Tetragonal Zr2RuZn2 from first principles

Zr2RuZn2 was modelled from Sc2RuZn2 (I4/mmm; itself a constructed crystal) by replacing Sc by Zr.

The geometry is from r2SCAN (500 eV cutoff) under symmetry constraints. Values from PBEsol follow a separate relaxation.

Computing times, on virtual CPUs of a shared AMD EPYC server
Method | k-points | One run
r2SCAN | 11×11×11 | 52 s on 1 CPU
PBEsol | 11×11×11 | 31 s on 1 CPU
r2SCAN+D3(BJ) | 11×11×11 | 1.8 min on 1 CPU
HSE06 | 9×9×9 | 42 s on 8 CPUs
One run is the wall time to compute the 5-atom cell from scratch, at fixed geometry with those k-points, plus any analysis of its bands, orbitals and charges, which differs between methods.

The plasma energy is the unscreened one, from the bands' slopes on the Fermi surface, which was sampled on a fine grid of its own, and not on the k-mesh. It is not the plasmon's energy, which is shifted by transitions between bands. Among metals that have been measured, Drude fits to optical data mostly come within 10% of such values for simple and noble metals. They are up to about 40% lower for transition metals and their compounds, and lower still for strongly correlated ones. The mean over directions is a root mean square. The product ρλ of resistivity and mean free path follows from the Fermi surface alone, which was sampled on a fine grid of its own, and not on the k-mesh. It assumes one mean free path λ for all electrons, and gives neither ρ nor λ by itself. The smaller it is, the less resistivity a thin film's or wire's surfaces add. As a guide to real films it is rough: among metals that have been measured, fits to resistivity against thickness match it for some, and are larger for most, at times tenfold. The mean over directions is a harmonic one, and can be far from the value in any one direction: here the values in the basal plane and along c differ by a factor of up to 1.8.

data_Zr2RuZn2
_symmetry_space_group_name_H-M 'I4/mmm'
_symmetry_Int_Tables_number 139
_cell_length_a 3.135
_cell_length_b 3.135
_cell_length_c 17.674
_cell_angle_alpha 90
_cell_angle_beta 90
_cell_angle_gamma 90
loop_
_atom_site_label
_atom_site_fract_x
_atom_site_fract_y
_atom_site_fract_z
Zr1 0 0 0.4043
Zn1 0 0 0.2109
Ru1 0 0 0

Property | Method and value
Formation energy (eV/atom) | r2SCAN gives −0.336, PBEsol gives −0.303
Volume per atom (Å³) | r2SCAN gives 17.37, PBEsol gives 16.96
Drude plasma energy (mean over directions), in eV | r2SCAN gives 2.91, PBEsol gives 3.02
Resistivity times mean free path, ρλ (mean over directions), in 10⁻¹⁶ Ω m² | r2SCAN gives 19.3, PBEsol gives 18.6

It has no band gap in r2SCAN, and the states at the Fermi level are mainly Zr d. It has none in HSE06 either.

At 0 K, PBEsol finds an imaginary vibration in a supercell of 320 atoms, which may only come from too few k-points.